Relaxed structures from a DFT study of an adlayer of atomic Cl on Al-terminated Al3Ti(110)

They can include metastable forms and reference structures, such as a clean host or a free molecule. Learned potentials proposed many of the starting structures, and made any amorphous part.

A slab (Al66Cl17Ti18), relaxed in rev-vdW-DF2 with the first 48 atoms held:
101
Lattice="10.842 0 0 -2.7105 12.9145 0 0 0 25" pbc="T T F"
Al 1.355 2.152 6
Al 4.066 2.152 6
Al 6.776 2.152 6
Al 9.487 2.152 6
Al -1.355 6.457 6
Al 1.355 6.457 6
Al 4.066 6.457 6
Al 6.776 6.457 6
Al -1.355 10.762 6
Al 1.355 10.762 6
Al 4.066 10.762 6
Al 6.776 10.762 6
Al 0 0 7.355
Ti 2.711 0 7.355
Al 5.421 0 7.355
Ti 8.132 0 7.355
Ti 0 4.305 7.355
Al 2.71 4.305 7.355
Ti 5.421 4.305 7.355
Al 8.132 4.305 7.355
Al 0 8.61 7.355
Ti 2.711 8.61 7.355
Al 5.421 8.61 7.355
Ti 8.131 8.61 7.355
Al 1.355 2.152 8.71
Al 4.066 2.152 8.71
Al 6.776 2.152 8.71
Al 9.487 2.152 8.71
Al -1.355 6.457 8.71
Al 1.355 6.457 8.71
Al 4.066 6.457 8.71
Al 6.776 6.457 8.71
Al -1.355 10.762 8.71
Al 1.355 10.762 8.71
Al 4.066 10.762 8.71
Al 6.776 10.762 8.71
Ti 0 0 10.066
Al 2.711 0 10.066
Ti 5.421 0 10.066
Al 8.132 0 10.066
Al 0 4.305 10.066
Ti 2.71 4.305 10.066
Al 5.421 4.305 10.066
Ti 8.132 4.305 10.066
Ti 0 8.61 10.066
Al 2.711 8.61 10.066
Ti 5.421 8.61 10.066
Al 8.131 8.61 10.066
Al 1.361 2.157 11.291
Al 4.072 2.189 11.397
Al 9.539 2.155 11.434
Al 6.765 6.373 11.416
Al 9.44 6.398 11.42
Al 4.059 6.453 11.351
Al 6.772 2.175 11.455
Al 1.402 6.454 11.477
Al 1.376 10.821 11.522
Al 4.063 10.791 11.451
Al 6.746 10.751 11.488
Al -1.343 10.767 11.566
Ti 2.7 0.101 12.748
Ti 0.013 4.34 12.696
Al 5.42 8.408 12.742
Ti 2.723 8.633 12.717
Al 5.427 0.117 12.841
Ti 8.173 0.051 12.765
Al 2.738 4.205 12.812
Ti 5.413 4.212 12.82
Al -0.145 8.468 12.75
Ti 8.073 8.523 12.763
Al -2.674 12.875 12.767
Al 8.143 4.284 12.934
Al 1.201 2.295 13.831
Al 3.971 6.246 13.974
Al 6.687 6.39 14.133
Al 4.037 2.108 14.198
Al 0.849 11.223 14.462
Cl 8.366 1.717 14.604
Cl 4.285 9.418 14.629
Cl 0.184 5.815 14.742
Cl 1.217 8.892 14.711
Al 4.227 11.767 14.827
Al 9.21 7.283 14.851
Cl 7.736 9.832 14.89
Al 6.865 11.916 14.92
Al 9.95 3.547 15.14
Al 1.925 0.136 15.36
Al 6.27 3.357 15.556
Cl 3.126 6.639 16.085
Cl 2.426 11.584 16.134
Cl 10.775 0.289 16.436
Cl 8.212 4.457 16.391
Cl 3.178 1.678 16.47
Al 5.404 6.593 16.501
Cl -0.495 11.064 16.483
Cl 5.506 11.523 16.764
Cl 6.371 1.659 16.942
Cl 0.311 3.402 16.944
Cl -1.377 7.713 16.925
Cl 5.221 4.574 17.402
Cl 5.833 8.086 17.917

A slab (Al66Cl17Ti18), relaxed in rev-vdW-DF2 with the first 48 atoms held:
101
Lattice="10.842 0 0 -2.7105 12.9145 0 0 0 25" pbc="T T F"
Al 1.355 2.152 6
Al 4.066 2.152 6
Al 6.776 2.152 6
Al 9.487 2.152 6
Al -1.355 6.457 6
Al 1.355 6.457 6
Al 4.066 6.457 6
Al 6.776 6.457 6
Al -1.355 10.762 6
Al 1.355 10.762 6
Al 4.066 10.762 6
Al 6.776 10.762 6
Al 0 0 7.355
Ti 2.711 0 7.355
Al 5.421 0 7.355
Ti 8.132 0 7.355
Ti 0 4.305 7.355
Al 2.71 4.305 7.355
Ti 5.421 4.305 7.355
Al 8.132 4.305 7.355
Al 0 8.61 7.355
Ti 2.711 8.61 7.355
Al 5.421 8.61 7.355
Ti 8.131 8.61 7.355
Al 1.355 2.152 8.71
Al 4.066 2.152 8.71
Al 6.776 2.152 8.71
Al 9.487 2.152 8.71
Al -1.355 6.457 8.71
Al 1.355 6.457 8.71
Al 4.066 6.457 8.71
Al 6.776 6.457 8.71
Al -1.355 10.762 8.71
Al 1.355 10.762 8.71
Al 4.066 10.762 8.71
Al 6.776 10.762 8.71
Ti 0 0 10.066
Al 2.711 0 10.066
Ti 5.421 0 10.066
Al 8.132 0 10.066
Al 0 4.305 10.066
Ti 2.71 4.305 10.066
Al 5.421 4.305 10.066
Ti 8.132 4.305 10.066
Ti 0 8.61 10.066
Al 2.711 8.61 10.066
Ti 5.421 8.61 10.066
Al 8.131 8.61 10.066
Al 4.058 10.77 11.319
Al 6.739 2.171 11.372
Al 9.482 2.17 11.36
Al 4.053 6.44 11.372
Al 1.375 6.462 11.426
Al -1.353 10.759 11.411
Al 1.333 2.127 11.547
Al 4.046 2.115 11.484
Al -1.326 6.476 11.506
Al 6.758 6.467 11.488
Al 1.374 10.746 11.528
Al 6.771 10.802 11.498
Ti 8.12 0.078 12.735
Ti 2.757 8.611 12.742
Al 5.406 0.088 12.84
Ti 0.023 4.306 12.779
Ti 5.447 4.274 12.846
Al 2.687 4.363 12.817
Al 0.003 8.624 12.83
Al 5.442 8.703 12.79
Ti 8.109 8.662 12.777
Al -2.703 12.883 12.796
Ti -0.001 12.861 12.818
Al 8.146 4.306 12.859
Al 4.139 10.84 13.787
Al 4.454 6.512 13.93
Al 6.871 2.126 14.031
Al 9.598 2.092 14.006
Al 1.209 6.499 14.157
Al -1.445 10.716 14.207
Al 1.182 11.374 14.725
Cl 8.054 7.175 14.797
Al -1.09 5.338 14.915
Al 0.999 3.231 15.035
Cl 4.191 3.471 15.03
Al 6.902 9.904 15.007
Cl 2.344 1.099 15.151
Cl 2.835 9.701 15.191
Cl 5.417 11.988 15.18
Al 6.569 5.263 15.274
Cl 3.008 6.58 15.653
Cl -0.055 9.903 15.988
Cl 10.113 1.681 16.137
Cl 0.006 6.828 16.218
Cl 8.212 11.417 16.164
Cl 6.598 1.889 16.332
Al 4.322 1.67 16.501
Cl 8.487 4.53 16.554
Cl 5.852 8.966 16.627
Cl 1.895 12.349 16.745
Cl 1.461 3.934 16.999
Cl 5.615 5.58 17.175
Cl 3.887 2.236 18.464

A slab (Al66Cl18Ti18), relaxed in rev-vdW-DF2 with the first 48 atoms held:
102
Lattice="10.842 0 0 -2.7105 12.9145 0 0 0 25" pbc="T T F"
Al 1.355 2.152 6
Al 4.066 2.152 6
Al 6.776 2.152 6
Al 9.487 2.152 6
Al -1.355 6.457 6
Al 1.355 6.457 6
Al 4.066 6.457 6
Al 6.776 6.457 6
Al -1.355 10.762 6
Al 1.355 10.762 6
Al 4.066 10.762 6
Al 6.776 10.762 6
Al 0 0 7.355
Ti 2.711 0 7.355
Al 5.421 0 7.355
Ti 8.132 0 7.355
Ti 0 4.305 7.355
Al 2.71 4.305 7.355
Ti 5.421 4.305 7.355
Al 8.132 4.305 7.355
Al 0 8.61 7.355
Ti 2.711 8.61 7.355
Al 5.421 8.61 7.355
Ti 8.131 8.61 7.355
Al 1.355 2.152 8.71
Al 4.066 2.152 8.71
Al 6.776 2.152 8.71
Al 9.487 2.152 8.71
Al -1.355 6.457 8.71
Al 1.355 6.457 8.71
Al 4.066 6.457 8.71
Al 6.776 6.457 8.71
Al -1.355 10.762 8.71
Al 1.355 10.762 8.71
Al 4.066 10.762 8.71
Al 6.776 10.762 8.71
Ti 0 0 10.066
Al 2.711 0 10.066
Ti 5.421 0 10.066
Al 8.132 0 10.066
Al 0 4.305 10.066
Ti 2.71 4.305 10.066
Al 5.421 4.305 10.066
Ti 8.132 4.305 10.066
Ti 0 8.61 10.066
Al 2.711 8.61 10.066
Ti 5.421 8.61 10.066
Al 8.131 8.61 10.066
Al 1.339 2.139 11.37
Al 6.76 2.139 11.369
Al 4.05 6.443 11.37
Al 9.471 6.444 11.37
Al 1.339 10.748 11.369
Al 6.76 10.749 11.369
Al 4.066 2.162 11.504
Al 9.487 2.162 11.503
Al 1.356 6.467 11.503
Al 6.777 6.467 11.503
Al -1.355 10.771 11.504
Al 4.066 10.771 11.504
Ti 2.621 0.05 12.744
Ti 8.042 0.05 12.744
Ti -0.089 4.354 12.744
Ti 5.332 4.354 12.744
Ti 2.621 8.659 12.745
Ti 8.042 8.659 12.745
Al 2.666 4.254 12.828
Al 8.087 4.253 12.828
Al -0.044 8.557 12.828
Al 5.377 8.557 12.828
Al 2.666 12.862 12.828
Al 8.087 12.862 12.828
Al 1.09 2.23 13.981
Al 6.51 2.229 13.98
Al 3.8 6.535 13.981
Al 9.22 6.534 13.981
Al 1.088 10.839 13.98
Al 6.509 10.839 13.98
Cl 3.128 1.204 14.959
Cl 8.549 1.203 14.959
Cl 0.417 5.509 14.959
Cl 5.838 5.509 14.958
Cl 3.126 9.814 14.959
Cl 8.548 9.814 14.959
Al 4.121 3.368 15.135
Al 9.541 3.368 15.135
Al 1.41 7.673 15.136
Al 6.831 7.674 15.136
Al -1.303 11.978 15.136
Al 4.118 11.978 15.136
Cl 0.513 2.449 16.156
Cl 5.934 2.448 16.156
Cl 3.223 6.753 16.157
Cl 8.644 6.753 16.156
Cl 0.51 11.058 16.156
Cl 5.931 11.057 16.155
Cl 3.225 3.817 17.024
Cl 8.645 3.817 17.024
Cl 0.514 8.122 17.025
Cl 5.935 8.121 17.025
Cl -2.199 12.427 17.024
Cl 3.222 12.426 17.024

A slab (Al66Cl18Ti18), relaxed in rev-vdW-DF2 with the first 48 atoms held:
102
Lattice="10.842 0 0 -2.7105 12.9145 0 0 0 25" pbc="T T F"
Al 1.355 2.152 6
Al 4.066 2.152 6
Al 6.776 2.152 6
Al 9.487 2.152 6
Al -1.355 6.457 6
Al 1.355 6.457 6
Al 4.066 6.457 6
Al 6.776 6.457 6
Al -1.355 10.762 6
Al 1.355 10.762 6
Al 4.066 10.762 6
Al 6.776 10.762 6
Al 0 0 7.355
Ti 2.711 0 7.355
Al 5.421 0 7.355
Ti 8.132 0 7.355
Ti 0 4.305 7.355
Al 2.71 4.305 7.355
Ti 5.421 4.305 7.355
Al 8.132 4.305 7.355
Al 0 8.61 7.355
Ti 2.711 8.61 7.355
Al 5.421 8.61 7.355
Ti 8.131 8.61 7.355
Al 1.355 2.152 8.71
Al 4.066 2.152 8.71
Al 6.776 2.152 8.71
Al 9.487 2.152 8.71
Al -1.355 6.457 8.71
Al 1.355 6.457 8.71
Al 4.066 6.457 8.71
Al 6.776 6.457 8.71
Al -1.355 10.762 8.71
Al 1.355 10.762 8.71
Al 4.066 10.762 8.71
Al 6.776 10.762 8.71
Ti 0 0 10.066
Al 2.711 0 10.066
Ti 5.421 0 10.066
Al 8.132 0 10.066
Al 0 4.305 10.066
Ti 2.71 4.305 10.066
Al 5.421 4.305 10.066
Ti 8.132 4.305 10.066
Ti 0 8.61 10.066
Al 2.711 8.61 10.066
Ti 5.421 8.61 10.066
Al 8.131 8.61 10.066
Al 1.364 2.145 11.457
Al 4.057 2.145 11.458
Al 6.785 2.144 11.456
Al 9.478 2.145 11.459
Al -1.346 6.45 11.457
Al 1.346 6.45 11.458
Al 4.075 6.449 11.456
Al 6.767 6.45 11.459
Al -1.364 10.755 11.459
Al 1.364 10.755 11.456
Al 4.056 10.754 11.459
Al 6.785 10.754 11.455
Ti 0.001 4.267 12.753
Al 2.71 4.268 12.765
Ti 5.421 4.267 12.752
Al 8.131 4.267 12.765
Al -0.001 8.572 12.765
Ti 2.711 8.572 12.752
Al 5.421 8.573 12.765
Ti 8.132 8.572 12.753
Ti 0 12.877 12.752
Al 2.71 12.878 12.765
Ti 5.421 12.877 12.752
Al 8.131 12.877 12.765
Al 1.297 1.974 14.207
Al 4.123 1.974 14.206
Al 6.717 1.973 14.205
Al 9.546 1.97 14.208
Al 1.414 6.278 14.206
Al 4.007 6.279 14.204
Al 6.835 6.275 14.208
Al 9.428 6.278 14.207
Al -1.297 10.582 14.209
Al 1.297 10.583 14.205
Al 4.125 10.58 14.207
Al 6.718 10.587 14.204
Cl 2.708 0.234 15.2
Cl 8.131 0.234 15.201
Cl -0.001 4.538 15.2
Cl 5.419 4.539 15.2
Cl 2.709 8.844 15.201
Cl 8.131 8.843 15.2
Cl 2.71 3.141 15.594
Cl 8.131 3.141 15.59
Cl 0 7.445 15.592
Cl 5.421 7.446 15.59
Cl 2.71 11.752 15.589
Cl 8.131 11.75 15.594
Cl 0 1.724 16.184
Cl 5.42 1.724 16.182
Cl 2.71 6.028 16.181
Cl 8.131 6.028 16.184
Cl 0 10.333 16.183
Cl 5.421 10.334 16.182
